Relaxed point defects in Hf3TiN4 (R-3m)

Each is one defect in a periodic cell, named by the atoms that it adds and removes. Nearby atoms may have rearranged, and its site needn't be the most stable one. Unless it was free, the lattice is the bulk crystal's, which may come from another functional.

O in place of one N atom (Hf27N35OTi9), relaxed in r2SCAN:
72
Lattice="4.742 8.2133 0 -9.4839 0 0 -1.5807 0.9126 10.2615" pbc="T T T"
Hf -9.484 0 0.003
Hf -4.747 2.74 0.016
Hf -1.561 2.732 0
Hf 1.567 2.739 0.007
Hf 0.005 5.473 0.01
Hf 3.154 5.486 0.007
Hf 1.595 8.199 0
N -6.311 1.827 1.325
N -3.17 1.83 1.324
N -0.001 1.814 1.338
N -4.738 4.552 1.325
N -1.59 4.562 1.318
N 1.586 4.56 1.325
N -3.166 7.304 1.346
N -0.004 7.309 1.318
N 3.17 7.307 1.338
Hf -7.86 0.939 2.6
Hf -1.624 0.938 2.608
Hf 0.001 3.654 2.64
Hf -4.743 6.338 2.6
Hf -1.576 6.385 2.649
Hf 1.578 6.386 2.64
Hf -4.741 0.904 2.667
Hf -6.33 3.655 2.663
Hf -3.153 3.654 2.667
N -7.917 2.723 3.919
N -4.743 2.739 3.919
N -1.565 2.725 3.921
N -6.317 5.495 3.919
N -3.169 5.494 3.918
N 0.001 5.475 3.923
O -4.74 8.212 3.873
N -1.6 8.211 3.918
N 1.599 8.206 3.921
Ti -6.33 1.818 5.142
Ti -3.155 1.821 5.131
Ti -1.598 4.55 5.115
Ti -7.891 4.556 5.122
Ti -4.739 4.573 5.142
Ti 0.003 7.322 5.115
Ti 0.002 1.938 5.193
Ti -3.067 7.247 5.194
Ti 3.064 7.243 5.193
N -7.914 0.909 6.318
N -4.74 0.906 6.348
N -1.571 0.907 6.314
N -6.328 3.653 6.342
N -3.155 3.652 6.348
N -0.001 3.657 6.346
N -4.744 6.4 6.318
N -1.573 6.384 6.346
N 1.574 6.386 6.346
Hf -7.896 2.727 7.614
Hf -4.743 2.739 7.587
Hf -1.586 2.725 7.623
Hf -6.31 5.475 7.614
Hf -3.178 5.478 7.62
Hf 0.001 5.475 7.586
Hf -4.74 8.212 7.586
Hf -1.591 8.226 7.62
Hf 1.588 8.224 7.623
N -9.48 1.825 8.935
N -3.176 1.834 8.936
N -7.906 4.564 8.938
N -1.576 4.574 8.926
N -6.321 7.298 8.935
N -3.154 7.297 8.935
N -0.008 7.291 8.926
N -6.312 1.833 8.95
N -4.744 4.55 8.95
Hf -4.739 6.407 10.26
Hf -3.176 9.114 10.26

Cu in place of one Hf atom (CuHf26N36Ti9), relaxed in r2SCAN:
72
Lattice="4.742 8.2133 0 -9.4839 0 0 -1.5807 0.9126 10.2615" pbc="T T T"
Hf -6.365 0.003 0.002
Cu 0 0 0
Hf 1.559 2.7 0
Hf -3.185 5.511 0.002
Hf 0.002 5.474 0.016
Hf 3.183 5.513 0
N -6.325 1.82 1.319
N -3.161 1.825 1.318
N -4.739 4.567 1.319
N -1.587 4.559 1.316
N 1.583 4.561 1.316
N -3.122 7.278 1.348
N 0 7.308 1.316
N 0 1.873 1.351
N 3.12 7.276 1.351
Hf -7.918 0.904 2.62
Hf -4.744 0.909 2.647
Hf -1.568 0.905 2.624
Hf -6.324 3.651 2.632
Hf -3.159 3.654 2.647
Hf -4.742 6.405 2.62
Hf -0.002 3.679 2.693
Hf -1.557 6.375 2.687
Hf 1.555 6.376 2.693
N -7.91 2.727 3.908
N -4.737 2.735 3.91
N -1.579 2.729 3.914
N -6.317 5.487 3.908
N -3.168 5.482 3.911
N -4.742 8.213 3.917
N -1.589 8.216 3.911
N 1.589 8.217 3.914
N 0 5.476 3.962
Ti -6.324 1.828 5.127
Ti -3.154 1.821 5.133
Ti -0.008 1.811 5.131
Ti -4.745 4.563 5.127
Ti -1.577 4.563 5.135
Ti 1.581 4.563 5.131
Ti -3.168 7.305 5.129
Ti 0.002 7.298 5.135
Ti 3.169 7.315 5.131
N -7.912 0.909 6.347
N -1.581 0.913 6.345
N -6.322 3.65 6.3
N -4.743 6.397 6.347
N -4.733 0.91 6.35
N -3.155 3.644 6.35
N -0.006 3.639 6.354
N -1.586 6.391 6.352
N 1.587 6.399 6.354
Hf -1.58 2.721 7.642
Hf -7.878 2.75 7.568
Hf -4.765 2.751 7.574
Hf -6.321 5.447 7.568
Hf -3.164 5.472 7.614
Hf 0.001 5.475 7.63
Hf -4.755 8.221 7.637
Hf -1.579 8.217 7.614
Hf 1.596 8.222 7.642
N -9.442 1.85 8.91
N -6.323 1.818 8.945
N -3.2 1.848 8.914
N -7.906 4.565 8.946
N -4.736 4.567 8.945
N -1.584 4.559 8.943
N -6.323 7.253 8.91
N -3.161 7.301 8.943
N 0.002 7.306 8.943
Hf -6.325 3.651 10.245
Hf -3.138 3.615 10.259
Hf 0.043 9.123 10.259

Cu in place of one Ti atom (CuHf27N36Ti8), relaxed in r2SCAN:
72
Lattice="4.742 8.2133 0 -9.4839 0 0 -1.5807 0.9126 10.2615" pbc="T T T"
Hf -0.002 0.001 0.006
Hf -4.742 2.738 0
Hf 1.579 2.745 0.007
Hf -3.156 5.484 0
Hf 3.155 5.473 0.007
Hf -1.586 8.205 0
N -6.332 1.82 1.333
N -3.163 1.826 1.276
N 0.012 1.818 1.336
N -4.742 4.574 1.333
N -1.581 4.577 1.327
N 1.581 4.563 1.334
N -3.161 7.301 1.342
N -0.012 7.294 1.327
N 3.174 7.294 1.336
Hf -4.708 0.928 2.618
Hf -1.613 0.931 2.625
Hf -3.157 3.613 2.618
Hf -0.003 3.651 2.645
Hf 1.579 6.39 2.645
Hf -7.904 0.893 2.694
Hf -6.323 3.651 2.663
Hf -4.725 6.398 2.694
Hf -1.595 6.396 2.692
N -7.907 2.745 3.921
N -4.74 2.737 3.917
N -1.579 2.737 3.918
N -3.161 5.409 3.881
N -6.331 5.475 3.921
N 0.008 5.471 3.921
N -4.798 8.246 3.885
N -1.522 8.246 3.881
N 1.582 8.212 3.918
Ti -6.319 1.832 5.131
Ti -3.165 1.828 5.111
Ti -0.001 1.841 5.131
Ti -1.58 4.547 5.13
Ti -7.899 4.561 5.15
Ti -4.746 4.556 5.131
Cu -3.161 7.301 5.131
Ti 0.014 7.308 5.13
Ti 3.147 7.294 5.131
N -4.734 0.913 6.34
N -1.589 0.917 6.341
N -3.158 3.643 6.34
N -6.324 3.651 6.344
N -0.002 3.651 6.344
N 1.579 6.39 6.344
N -7.904 0.979 6.38
N -4.8 6.355 6.38
N -1.524 6.356 6.376
Hf -4.741 2.737 7.598
Hf -1.578 2.737 7.616
Hf -7.907 2.775 7.644
Hf -6.357 5.46 7.644
Hf -3.161 5.495 7.567
Hf 0.032 5.457 7.636
Hf -4.728 8.205 7.57
Hf -1.597 8.203 7.567
Hf 1.583 8.211 7.616
N -9.483 1.811 8.934
N -6.323 1.814 8.928
N -3.162 1.825 8.927
N -4.733 4.569 8.928
N -1.592 4.571 8.925
N -6.31 7.307 8.934
N -3.162 7.301 8.919
N -0.012 7.307 8.925
N -7.902 4.562 8.985
Hf -4.735 0.915 10.255
Hf -3.16 3.643 10.255
Hf -1.579 6.387 10.256

Cu in place of one N atom (CuHf27N35Ti9), relaxed in r2SCAN:
72
Lattice="4.742 8.2133 0 -9.4839 0 0 -1.5807 0.9126 10.2615" pbc="T T T"
Hf 0.003 5.474 0.005
Hf -4.739 8.212 0.008
N -6.296 1.839 1.292
N -3.189 1.841 1.297
N 0.002 1.844 1.296
N -4.74 4.533 1.292
N -1.58 4.567 1.318
N 1.579 4.564 1.325
N -3.142 7.289 1.294
N -0.003 7.298 1.318
N 3.146 7.29 1.296
Hf -7.84 0.947 2.58
Hf -1.643 0.948 2.579
Hf 0 3.639 2.642
Hf -4.74 6.317 2.58
Hf -1.591 6.394 2.643
Hf 1.59 6.394 2.642
Hf -4.741 0.908 2.651
Hf -6.326 3.652 2.653
Hf -3.157 3.652 2.651
N -4.74 2.737 3.915
N -7.894 2.768 3.92
N -1.591 2.77 3.922
N -3.14 5.45 3.921
N -6.344 5.452 3.92
N 0 5.475 3.905
N -1.548 8.208 3.921
N 1.548 8.207 3.922
Cu -4.742 8.213 4.107
Ti -6.325 1.824 5.137
Ti -3.16 1.825 5.138
Ti -7.891 4.556 5.133
Ti -4.742 4.565 5.137
Ti -1.593 4.558 5.136
Ti -0.001 7.314 5.136
Ti -0.002 2.019 5.181
Ti -2.993 7.203 5.181
Ti 2.993 7.206 5.181
N -4.741 0.915 6.346
N -6.32 3.649 6.339
N -3.163 3.648 6.346
N -7.868 0.933 6.356
N -1.617 0.934 6.358
N 0 3.689 6.371
N -4.742 6.348 6.356
N -1.547 6.368 6.371
N 1.547 6.369 6.371
Hf -4.742 8.213 7.521
Hf -7.895 2.74 7.624
Hf -4.743 2.739 7.599
Hf -1.587 2.739 7.629
Hf -6.321 5.467 7.624
Hf -3.163 5.469 7.622
Hf 0 5.475 7.629
Hf -1.576 8.218 7.622
Hf 1.577 8.218 7.629
N -9.488 1.805 8.922
N -6.317 1.823 8.935
N -3.163 1.826 8.936
N -7.903 4.563 8.945
N -4.738 4.559 8.935
N -1.586 4.564 8.948
N -6.308 7.314 8.922
N -3.174 7.308 8.925
N -0.003 7.304 8.948
Hf -6.322 3.65 10.245
Hf -4.742 6.394 10.245
Hf -3.166 9.123 10.245
Hf -4.74 0.913 10.258
Hf -3.161 3.649 10.258
Hf -0.002 3.653 10.257
Hf 1.577 6.388 10.257

As in place of one Hf atom (AsHf26N36Ti9), relaxed in r2SCAN:
72
Lattice="4.742 8.2133 0 -9.4839 0 0 -1.5807 0.9126 10.2615" pbc="T T T"
Hf -3.162 0.01 0
Hf -1.59 2.733 0
Hf 1.584 2.775 0.024
Hf 0.034 5.456 0.028
Hf 3.13 5.454 0.024
N -6.322 1.822 1.324
N -3.165 1.827 1.336
N 0.002 1.827 1.313
N -4.739 4.564 1.324
N -1.584 4.566 1.316
N -3.157 7.298 1.312
N -0.004 7.302 1.316
N 3.161 7.298 1.313
N 1.58 4.563 1.37
Hf -7.911 0.905 2.648
Hf -1.576 0.91 2.648
Hf -4.739 6.398 2.648
Hf -1.587 6.392 2.647
Hf -4.739 0.904 2.663
Hf 0.002 3.65 2.661
Hf -6.333 3.656 2.666
Hf -3.152 3.652 2.663
Hf 1.582 6.387 2.661
N -7.893 2.733 3.928
N -4.742 2.738 3.912
N -1.59 2.737 3.924
N -6.314 5.469 3.928
N -3.167 5.469 3.922
N -0.003 5.478 3.919
N -4.742 8.213 3.926
N -1.578 8.221 3.922
N 1.577 8.222 3.924
Ti -6.277 1.844 5.115
Ti -3.198 1.846 5.117
Ti -0.006 1.882 5.065
Ti -4.736 4.514 5.115
Ti -1.58 4.568 5.137
Ti -3.105 7.268 5.063
Ti -0.003 7.298 5.137
Ti 3.109 7.277 5.065
Ti 1.577 4.565 5.156
N -4.741 0.915 6.347
N -6.32 3.649 6.346
N -3.163 3.648 6.347
N -0.001 3.641 6.346
N -1.587 6.392 6.349
N 1.588 6.393 6.346
N -7.961 0.881 6.368
N -1.525 0.88 6.369
N -4.743 6.454 6.368
As -4.74 8.212 7.292
Hf -7.905 2.747 7.64
Hf -4.747 2.741 7.612
Hf -1.575 2.75 7.632
Hf -6.332 5.473 7.64
Hf -3.153 5.473 7.636
Hf 0.001 5.475 7.604
Hf -1.574 8.208 7.636
Hf 1.573 8.203 7.632
N -6.326 1.818 8.94
N -3.156 1.822 8.937
N -7.912 4.568 8.945
N -4.738 4.57 8.94
N -1.576 4.566 8.948
N 0 7.295 8.948
N -9.486 1.869 8.981
N -6.362 7.28 8.981
N -3.122 7.278 8.985
Hf -4.747 6.404 10.24
Hf -6.307 9.117 10.246
Hf -3.177 9.123 10.24
Hf -6.317 3.647 10.258

As in place of one Ti atom (AsHf27N36Ti8), relaxed in r2SCAN:
72
Lattice="4.742 8.2133 0 -9.4839 0 0 -1.5807 0.9126 10.2615" pbc="T T T"
Hf -4.742 2.738 0
Hf 1.574 2.727 0.005
Hf -3.155 5.486 0
Hf -0.012 5.482 0.003
Hf 3.167 5.487 0.005
Hf -1.587 8.202 0
N -6.31 1.827 1.321
N -3.159 1.824 1.307
N -0.016 1.825 1.326
N -1.586 4.548 1.332
N -4.737 4.551 1.321
N 1.581 4.563 1.309
N -3.164 7.302 1.34
N 0.01 7.313 1.332
N 3.153 7.314 1.326
Hf -7.902 0.935 2.615
Hf -4.727 0.923 2.644
Hf -1.595 0.921 2.64
Hf -3.162 3.633 2.644
Hf 0.011 3.657 2.649
Hf -4.761 6.376 2.615
Hf -1.563 6.378 2.609
Hf 1.581 6.375 2.649
Hf -6.331 3.655 2.651
N -7.903 2.733 3.923
N -4.735 2.734 3.911
N -1.587 2.735 3.907
N -6.319 5.478 3.923
N -3.161 5.486 3.91
N -0.005 5.479 3.922
N -4.734 8.209 3.909
N -1.59 8.208 3.91
N 1.58 8.221 3.907
Ti -3.163 1.826 5.145
Ti -6.291 1.881 5.131
Ti -0.033 1.88 5.128
Ti -4.774 4.507 5.131
Ti -1.548 4.508 5.133
Ti 1.582 4.562 5.117
As -3.161 7.301 5.131
Ti 0.064 7.3 5.133
Ti 3.097 7.302 5.128
N -4.746 0.91 6.338
N -1.576 0.91 6.339
N -3.161 3.655 6.338
N -7.903 0.902 6.351
N -6.329 3.654 6.351
N 0.007 3.653 6.354
N -4.733 6.393 6.351
N -1.589 6.393 6.352
N 1.581 6.381 6.354
Hf -4.733 2.733 7.611
Hf -1.592 2.732 7.613
Hf -7.902 2.756 7.618
Hf -6.337 5.466 7.618
Hf -3.162 5.453 7.646
Hf 0.014 5.467 7.621
Hf -1.562 8.225 7.646
Hf 1.581 8.226 7.613
Hf -4.76 8.224 7.652
N -9.479 1.84 8.929
N -6.328 1.837 8.94
N -4.755 4.562 8.94
N -1.565 4.563 8.935
N -6.333 7.289 8.929
N -3.158 7.299 8.922
N 0.008 7.287 8.935
N -3.162 1.825 8.952
N -7.906 4.564 8.955
Hf -3.154 3.661 10.257
Hf -6.311 9.119 10.258
Hf -0.006 9.115 10.257

As in place of one N atom (AsHf27N35Ti9), relaxed in r2SCAN:
72
Lattice="4.742 8.2133 0 -9.4839 0 0 -1.5807 0.9126 10.2615" pbc="T T T"
Hf -0.009 5.481 0.005
N -6.279 1.849 1.29
N -3.201 1.848 1.302
N -0.006 1.84 1.296
N -4.74 4.513 1.29
N -1.582 4.559 1.309
N 1.579 4.564 1.309
N -3.148 7.293 1.302
N 0.002 7.304 1.309
N 3.145 7.299 1.296
Hf -7.826 0.955 2.536
Hf -1.658 0.957 2.542
Hf -4.74 6.3 2.536
Hf 0.004 3.656 2.627
Hf -1.579 6.387 2.626
Hf 1.577 6.382 2.627
Hf -4.744 0.906 2.652
Hf -6.331 3.655 2.655
Hf -3.156 3.656 2.652
N -4.742 2.738 3.911
N -7.895 2.767 3.91
N -1.59 2.771 3.907
N -6.344 5.454 3.91
N -3.138 5.454 3.911
N -0.002 5.477 3.908
N -1.551 8.204 3.911
N 1.547 8.205 3.907
As -4.741 8.213 4.134
Ti -6.321 1.823 5.148
Ti -3.162 1.825 5.148
Ti -7.901 4.561 5.14
Ti -4.739 4.563 5.148
Ti -1.585 4.552 5.139
Ti 0.008 7.31 5.139
Ti -0.005 2.138 5.153
Ti -2.892 7.145 5.162
Ti 2.888 7.149 5.153
N -4.743 0.908 6.344
N -6.326 3.652 6.339
N -3.158 3.653 6.344
N -7.854 0.939 6.377
N -1.629 0.941 6.377
N 0.002 3.702 6.415
N -4.741 6.332 6.377
N -1.534 6.361 6.41
N 1.537 6.361 6.415
Hf -4.738 8.211 7.53
Hf -7.883 2.746 7.64
Hf -4.743 2.738 7.596
Hf -1.6 2.746 7.643
Hf -6.319 5.454 7.64
Hf -3.163 5.456 7.647
Hf -0.002 5.477 7.632
Hf -1.565 8.224 7.647
Hf 1.564 8.226 7.643
N -9.488 1.81 8.909
N -6.319 1.826 8.934
N -3.16 1.825 8.938
N -4.741 4.56 8.934
N -6.311 7.311 8.909
N -3.17 7.306 8.909
N -7.908 4.566 8.953
N -1.575 4.569 8.961
N -0.002 7.293 8.961
Hf -6.314 3.646 10.248
Hf -4.737 6.401 10.24
Hf -3.17 9.115 10.24
Hf -4.743 0.92 10.252
Hf -3.168 3.648 10.252
Hf -0.001 3.648 10.258
Hf 1.582 6.39 10.258
Hf -6.313 9.12 10.258

W in place of one Hf atom (Hf26N36Ti9W), relaxed in r2SCAN:
72
Lattice="4.742 8.2133 0 -9.4839 0 0 -1.5807 0.9126 10.2615" pbc="T T T"
Hf -6.368 0.006 0
W 0 0 0
Hf -1.553 2.701 0
Hf 1.557 2.698 0
Hf -3.189 5.512 0
Hf 0.005 5.473 0.006
Hf 3.185 5.516 0
Hf 1.626 8.208 0
N -6.328 1.818 1.325
N -3.158 1.823 1.319
N -4.739 4.572 1.325
N -1.595 4.558 1.309
N 1.591 4.557 1.312
N -3.144 7.291 1.349
N -0.002 7.316 1.309
N 0.001 1.844 1.352
N 3.145 7.29 1.352
Hf -7.913 0.908 2.637
Hf -1.572 0.908 2.635
Hf -6.322 3.65 2.634
Hf -4.743 6.399 2.637
Hf -4.741 0.908 2.652
Hf -3.157 3.652 2.652
Hf -0.003 3.666 2.674
Hf -1.565 6.379 2.667
Hf 1.566 6.383 2.674
N -7.906 2.732 3.912
N -4.742 2.738 3.912
N -1.578 2.728 3.916
N -6.319 5.48 3.912
N -3.169 5.482 3.914
N 0.004 5.473 3.927
N -4.741 8.213 3.914
N -1.59 8.217 3.914
N 1.59 8.216 3.916
Ti -6.319 1.83 5.146
Ti -3.156 1.822 5.135
Ti -0.011 1.807 5.131
Ti -4.744 4.557 5.146
Ti -1.578 4.569 5.116
Ti 1.581 4.563 5.131
Ti -3.166 7.304 5.127
Ti -0.004 7.296 5.116
Ti 3.172 7.319 5.131
N -7.913 0.91 6.345
N -4.733 0.909 6.347
N -1.581 0.913 6.348
N -3.153 3.644 6.347
N -0.004 3.645 6.35
N -6.327 3.653 6.335
N -4.744 6.398 6.345
N -1.58 6.388 6.35
N 1.583 6.394 6.35
Hf -7.888 2.743 7.587
Hf -4.757 2.747 7.594
Hf -1.58 2.727 7.625
Hf -6.319 5.46 7.587
Hf -3.165 5.474 7.609
Hf 0 5.476 7.627
Hf -4.751 8.218 7.627
Hf -1.581 8.218 7.609
Hf 1.59 8.218 7.625
N -9.468 1.836 8.91
N -3.178 1.835 8.912
N -7.914 4.569 8.95
N -1.584 4.554 8.936
N -6.324 7.281 8.91
N -3.165 7.303 8.943
N 0.006 7.308 8.936
N -6.32 1.81 8.953
N -4.728 4.568 8.953
Hf -6.327 3.653 10.256

W in place of one Ti atom (Hf27N36Ti8W), relaxed in r2SCAN:
72
Lattice="4.742 8.2133 0 -9.4839 0 0 -1.5807 0.9126 10.2615" pbc="T T T"
Hf -3.158 0.005 0.001
Hf -4.742 2.738 0
Hf -1.583 2.733 0.001
Hf -3.155 5.486 0
Hf -4.739 8.212 0.003
Hf -1.587 8.203 0
N -6.327 1.823 1.33
N -3.163 1.826 1.329
N 0.006 1.822 1.33
N -4.743 4.568 1.33
N -1.58 4.569 1.329
N 1.58 4.563 1.326
N -3.163 7.302 1.335
N -0.005 7.297 1.329
N 3.167 7.297 1.33
Hf -4.734 0.916 2.641
Hf -1.589 0.917 2.647
Hf -3.161 3.641 2.641
Hf -7.902 0.906 2.662
Hf -6.327 3.653 2.659
Hf 0.003 3.652 2.651
Hf -4.735 6.391 2.662
Hf -1.587 6.392 2.663
Hf 1.581 6.385 2.651
N -7.904 2.736 3.919
N -4.744 2.739 3.921
N -1.577 2.739 3.921
N -3.162 5.437 3.919
N -6.322 5.477 3.919
N -0.001 5.476 3.919
N -4.776 8.233 3.92
N -1.547 8.233 3.919
N 1.581 8.209 3.921
Ti -6.321 1.829 5.131
Ti -3.162 1.826 5.132
Ti 0.001 1.834 5.131
Ti -7.902 4.562 5.129
Ti -4.744 4.559 5.131
Ti -1.582 4.554 5.131
W -3.161 7.301 5.131
Ti 0.007 7.306 5.131
Ti 3.155 7.295 5.131
N -4.743 0.911 6.343
N -1.58 0.912 6.342
N -7.903 0.951 6.343
N -6.32 3.649 6.34
N -0.004 3.649 6.341
N -3.16 3.652 6.343
N -4.775 6.368 6.343
N -1.547 6.369 6.341
N 1.58 6.392 6.341
Hf -7.904 2.747 7.62
Hf -4.738 2.736 7.602
Hf -1.584 2.736 7.61
Hf -6.331 5.472 7.62
Hf -3.162 5.483 7.599
Hf 0.008 5.471 7.614
Hf -4.736 8.21 7.598
Hf -1.587 8.211 7.599
Hf 1.581 8.217 7.61
N -9.484 1.819 8.932
N -6.322 1.82 8.932
N -3.16 1.825 8.935
N -7.902 4.562 8.932
N -4.737 4.565 8.932
N -1.587 4.566 8.932
N -6.318 7.304 8.932
N -3.16 7.3 8.926
N -0.006 7.304 8.932
Hf 0.003 3.655 10.26
Hf -1.584 6.39 10.258
Hf 1.578 6.383 10.26

W in place of one N atom (Hf27N35Ti9W), relaxed in r2SCAN:
72
Lattice="4.742 8.2133 0 -9.4839 0 0 -1.5807 0.9126 10.2615" pbc="T T T"
Hf -0.013 5.483 0.004
Hf -4.732 8.207 0.011
N -6.318 1.825 1.308
N -3.16 1.824 1.316
N -0.006 1.837 1.308
N -1.605 4.544 1.273
N -4.74 4.559 1.308
N 1.602 4.55 1.262
N -3.148 7.293 1.316
N 0.005 7.331 1.273
N 3.148 7.3 1.308
Hf -4.741 0.905 2.627
Hf -6.335 3.657 2.635
Hf -3.154 3.654 2.627
Hf 0.004 3.681 2.57
Hf -1.553 6.372 2.557
Hf 1.556 6.369 2.57
Hf -7.93 0.897 2.689
Hf -1.553 0.897 2.691
Hf -4.742 6.419 2.689
N -4.742 2.738 3.885
N -7.876 2.815 3.881
N -1.608 2.817 3.876
N -6.376 5.413 3.881
N -3.105 5.416 3.874
N -0.003 5.477 3.887
N -1.501 8.194 3.874
N 1.499 8.198 3.876
W -4.741 8.213 4.781
Ti 0 2.296 5.018
Ti -2.754 7.065 5.014
Ti 2.754 7.065 5.018
Ti -1.577 4.567 5.133
Ti 1.567 4.571 5.126
Ti -0.001 7.295 5.133
Ti -6.278 1.847 5.154
Ti -3.206 1.851 5.161
Ti -4.739 4.513 5.154
N -7.922 0.901 6.299
N -4.74 0.904 6.335
N -1.563 0.902 6.3
N -6.334 3.657 6.331
N -3.153 3.653 6.335
N -4.741 6.41 6.299
N 0 3.726 6.436
N -1.516 6.351 6.44
N 1.515 6.35 6.436
Hf -7.885 2.735 7.626
Hf -4.744 2.739 7.603
Hf -1.597 2.733 7.62
Hf -6.311 5.461 7.626
Hf -3.178 5.463 7.612
Hf -1.578 8.234 7.612
Hf 1.577 8.23 7.62
Hf 0.002 5.475 7.65
Hf -4.744 8.215 7.657
N -9.494 1.835 8.924
N -6.317 1.819 8.936
N -3.156 1.822 8.938
N -4.734 4.561 8.936
N -6.337 7.305 8.924
N -3.147 7.293 8.928
N -7.91 4.567 8.963
N -1.583 4.561 8.965
N 0.001 7.304 8.965
Hf -7.914 0.918 10.231
Hf -4.74 0.931 10.244
Hf -6.315 3.646 10.223
Hf -3.176 3.639 10.244
Hf -4.752 6.394 10.231
Hf -9.476 3.623 10.255
Hf -7.875 6.395 10.255

Ta in place of one Hf atom (Hf26N36TaTi9), relaxed in r2SCAN:
72
Lattice="4.742 8.2133 0 -9.4839 0 0 -1.5807 0.9126 10.2615" pbc="T T T"
Hf -6.353 0.002 -0.001
Ta 0 0 0
Hf -1.564 2.713 0.001
Hf 1.565 2.711 0
Hf -3.178 5.5 -0.001
Hf 0.002 5.474 0.003
Hf 3.176 5.502 0
Hf 1.611 8.211 0.001
N -6.324 1.823 1.326
N -3.161 1.825 1.322
N 0.001 1.832 1.339
N -4.74 4.565 1.326
N -1.59 4.559 1.314
N 1.588 4.559 1.316
N -3.155 7.297 1.339
N -0.002 7.311 1.314
N 3.156 7.296 1.339
Hf -7.91 0.909 2.642
Hf -1.574 0.909 2.636
Hf -6.324 3.651 2.646
Hf -4.743 6.396 2.642
Hf -4.741 0.909 2.654
Hf -3.158 3.651 2.654
Hf -0.002 3.653 2.659
Hf -1.576 6.385 2.655
Hf 1.577 6.388 2.659
N -7.903 2.734 3.917
N -4.743 2.738 3.914
N -1.58 2.731 3.919
N -6.319 5.477 3.917
N -3.167 5.479 3.918
N 0.002 5.474 3.916
N -4.743 8.214 3.915
N -1.586 8.216 3.918
N 1.587 8.216 3.919
Ti -6.317 1.831 5.137
Ti -3.161 1.825 5.132
Ti -0.006 1.814 5.131
Ti -4.744 4.556 5.137
Ti -1.579 4.57 5.124
Ti 1.581 4.563 5.131
Ti -3.162 7.301 5.129
Ti -0.005 7.295 5.124
Ti 3.168 7.312 5.131
N -7.909 0.91 6.342
N -4.737 0.909 6.344
N -1.58 0.912 6.346
N -3.156 3.647 6.344
N -0.003 3.649 6.345
N -6.325 3.652 6.345
N -4.743 6.395 6.342
N -1.58 6.387 6.348
N 1.58 6.391 6.345
Hf -7.9 2.738 7.602
Hf -4.747 2.741 7.607
Hf -1.58 2.73 7.62
Hf -6.321 5.473 7.602
Hf -3.165 5.475 7.608
Hf 0.002 5.475 7.615
Hf -4.749 8.217 7.626
Hf -1.582 8.217 7.608
Hf 1.588 8.216 7.62
N -9.478 1.83 8.922
N -6.321 1.815 8.948
N -3.167 1.829 8.923
N -7.91 4.567 8.945
N -4.732 4.567 8.948
N -1.582 4.561 8.935
N -6.324 7.294 8.922
N -3.161 7.301 8.939
N 0.001 7.303 8.935
Hf -6.325 3.652 10.258

Ta in place of one Ti atom (Hf27N36TaTi8), relaxed in r2SCAN:
72
Lattice="4.742 8.2133 0 -9.4839 0 0 -1.5807 0.9126 10.2615" pbc="T T T"
Hf -3.162 0.001 0.002
Hf -4.742 2.738 0
Hf -1.582 2.738 0.002
Hf -3.159 5.479 0
Hf -0.003 5.477 0.001
Hf -4.739 8.212 -0.001
Hf -1.583 8.21 0
N -6.321 1.828 1.323
N -3.161 1.825 1.333
N -0.002 1.827 1.323
N -4.743 4.56 1.323
N -1.579 4.56 1.325
N 1.581 4.563 1.322
N -3.162 7.301 1.324
N 0.004 7.301 1.325
N 3.159 7.302 1.323
Hf -7.903 0.918 2.638
Hf -4.747 6.385 2.638
Hf -1.576 6.385 2.638
Hf -4.745 0.911 2.655
Hf -1.577 0.911 2.657
Hf -6.325 3.651 2.652
Hf -3.162 3.654 2.655
Hf 0.003 3.651 2.652
Hf 1.582 6.385 2.652
N -7.903 2.738 3.917
N -4.743 2.738 3.92
N -1.58 2.738 3.919
N -6.323 5.475 3.917
N -3.161 5.459 3.916
N 0 5.476 3.917
N -4.756 8.222 3.916
N -1.566 8.222 3.916
N 1.58 8.212 3.919
Ti -6.317 1.835 5.131
Ti -3.161 1.825 5.137
Ti -0.005 1.836 5.13
Ti -4.748 4.553 5.131
Ti -1.575 4.552 5.131
Ti 1.58 4.563 5.125
Ta -3.161 7.301 5.131
Ti 0.012 7.301 5.131
Ti 3.149 7.3 5.13
N -7.903 0.929 6.345
N -4.742 0.913 6.344
N -1.58 0.912 6.345
N -6.322 3.65 6.341
N -0.001 3.65 6.342
N -3.161 3.65 6.344
N -4.756 6.38 6.345
N -1.566 6.38 6.346
N 1.581 6.389 6.342
Hf -7.903 2.734 7.607
Hf -4.74 2.737 7.609
Hf -1.584 2.737 7.61
Hf -6.319 5.477 7.607
Hf -3.162 5.47 7.624
Hf -0.003 5.478 7.605
Hf -4.747 8.216 7.624
Hf -1.576 8.217 7.624
Hf 1.58 8.216 7.61
N -9.485 1.829 8.936
N -6.321 1.828 8.938
N -3.161 1.825 8.939
N -7.904 4.563 8.929
N -4.744 4.561 8.938
N -1.579 4.561 8.939
N -6.326 7.3 8.936
N -3.16 7.3 8.937
N 0.002 7.3 8.939
Hf 0.001 3.65 10.26
Hf 1.581 6.387 10.26
